Relaxed structures: Im-3m Nb(110) on Fm-3m Cu(111)

8 cells of Nb(110) on 11 of Cu(111), with [001] along [2-31]; the film is strained by +2.7% and −3.7% in the plane and +1.1% along its normal. The learned potential PET-MAD placed the film on the substrate, for up to three pairs of terminations. DFT then relaxed up to 6 Å on each side of the interface, with the rest of the substrate held and the rest of the film rigid, and the same atoms of each slab alone.

The interface (Cu66Nb40), relaxed in r2SCAN+rVV10:
106
Lattice="-1.262 6.5574 0 -8.8338 -2.1858 0 0 0 35.84" pbc="T T F"
Cu -7.571 -1.462 7
Cu -8.833 0.724 7
Cu -6.309 0.724 7
Cu -3.785 0.724 7
Cu -1.261 0.724 7
Cu -7.571 2.909 7
Cu -5.047 2.909 7
Cu -2.523 2.909 7
Cu -6.309 5.095 7
Cu -3.785 5.095 7
Cu -1.261 5.095 7
Cu -8.834 -0.734 9.027
Cu -6.31 -0.734 9.027
Cu -3.786 -0.734 9.027
Cu -7.572 1.452 9.027
Cu -5.048 1.452 9.027
Cu -2.524 1.452 9.027
Cu -8.834 3.638 9.027
Cu -6.31 3.638 9.027
Cu -3.786 3.638 9.027
Cu -1.262 3.638 9.027
Cu -2.524 5.824 9.027
Cu -8.829 -2.184 11.06
Cu -7.567 0.002 11.06
Cu -5.043 0.002 11.06
Cu -2.519 0.002 11.06
Cu -8.829 2.188 11.06
Cu -6.305 2.188 11.06
Cu -3.781 2.188 11.06
Cu -1.257 2.188 11.06
Cu -7.567 4.374 11.06
Cu -5.043 4.374 11.06
Cu -2.519 4.374 11.06
Cu -7.574 -1.456 13.125
Cu -8.824 0.724 13.128
Cu -6.32 0.718 13.121
Cu -3.786 0.725 13.097
Cu -1.246 0.729 13.107
Cu -7.57 2.908 13.131
Cu -5.051 2.904 13.113
Cu -2.515 2.923 13.082
Cu -6.313 5.094 13.123
Cu -3.778 5.096 13.103
Cu -1.252 5.108 13.097
Cu -3.763 -0.746 15.13
Cu -5.076 1.401 15.149
Cu -2.514 1.482 15.088
Cu -3.777 3.617 15.131
Cu -1.264 3.677 15.123
Cu -2.504 5.835 15.15
Cu -6.336 -0.757 15.196
Cu -8.836 -0.718 15.224
Cu -7.571 1.448 15.222
Cu -6.296 3.616 15.18
Cu -8.847 3.654 15.174
Cu -2.473 0.115 17.111
Cu -3.847 2.068 17.14
Cu -5.011 -0.201 17.207
Cu -8.882 2.224 17.216
Cu -1.337 2.339 17.176
Cu -7.553 4.257 17.234
Cu -4.957 4.334 17.202
Cu -2.594 4.42 17.223
Cu -0.034 0.05 17.344
Cu -6.256 2.13 17.325
Cu -7.568 0.002 17.383
Nb -2.784 -0.592 19.529
Nb -3.384 2.848 19.534
Nb -7.192 -1.554 19.6
Nb -5.322 0.698 19.574
Nb -0.856 1.589 19.569
Nb -7.825 1.667 19.594
Nb -5.969 3.868 19.57
Nb -1.47 4.96 19.577
Nb -4.984 -1.024 21.89
Nb -0.578 0.037 21.893
Nb -7.506 0.05 21.911
Nb -3.086 1.136 21.874
Nb -5.601 2.244 21.89
Nb -8.139 3.332 21.902
Nb -1.192 3.306 21.891
Nb -3.721 4.416 21.873
Nb -7.189 -1.59 24.233
Nb -2.772 -0.497 24.233
Nb -5.296 0.596 24.233
Nb -7.82 1.689 24.233
Nb -0.88 1.689 24.233
Nb -3.404 2.782 24.233
Nb -5.927 3.874 24.233
Nb -1.51 4.967 24.233
Nb -4.98 -1.045 26.602
Nb -7.504 0.048 26.602
Nb -0.563 0.048 26.602
Nb -3.087 1.141 26.602
Nb -5.611 2.234 26.602
Nb -8.135 3.327 26.602
Nb -1.194 3.327 26.602
Nb -3.718 4.42 26.602
Nb -7.187 -1.595 28.851
Nb -2.77 -0.502 28.851
Nb -5.294 0.591 28.851
Nb -7.818 1.684 28.851
Nb -0.877 1.684 28.851
Nb -3.401 2.777 28.851
Nb -5.925 3.87 28.851
Nb -1.508 4.963 28.851

The strained slab of Im-3m Nb(110) alone (Nb40), relaxed in r2SCAN+rVV10:
40
Lattice="-1.262 6.5574 0 -8.8338 -2.1858 0 0 0 22.4" pbc="T T F"
Nb -7.188 -1.588 6.585
Nb -2.771 -0.495 6.585
Nb -5.296 0.598 6.585
Nb -7.819 1.691 6.585
Nb -0.879 1.691 6.585
Nb -3.402 2.784 6.585
Nb -5.926 3.877 6.585
Nb -1.51 4.97 6.585
Nb -4.981 -1.038 8.833
Nb -7.505 0.054 8.833
Nb -0.564 0.054 8.833
Nb -3.088 1.147 8.833
Nb -5.612 2.24 8.833
Nb -8.136 3.333 8.833
Nb -1.195 3.333 8.833
Nb -3.719 4.426 8.833
Nb -7.19 -1.584 11.198
Nb -2.773 -0.492 11.198
Nb -5.297 0.601 11.198
Nb -7.821 1.694 11.198
Nb -0.88 1.694 11.198
Nb -3.404 2.787 11.198
Nb -5.928 3.88 11.198
Nb -1.511 4.973 11.198
Nb -4.981 -1.039 13.567
Nb -7.505 0.054 13.567
Nb -0.564 0.054 13.567
Nb -3.088 1.147 13.567
Nb -5.612 2.24 13.567
Nb -8.136 3.332 13.567
Nb -1.195 3.332 13.567
Nb -3.719 4.425 13.567
Nb -7.188 -1.589 15.815
Nb -2.771 -0.496 15.815
Nb -5.295 0.597 15.815
Nb -7.819 1.69 15.815
Nb -0.878 1.69 15.815
Nb -3.402 2.783 15.815
Nb -5.926 3.876 15.815
Nb -1.509 4.968 15.815
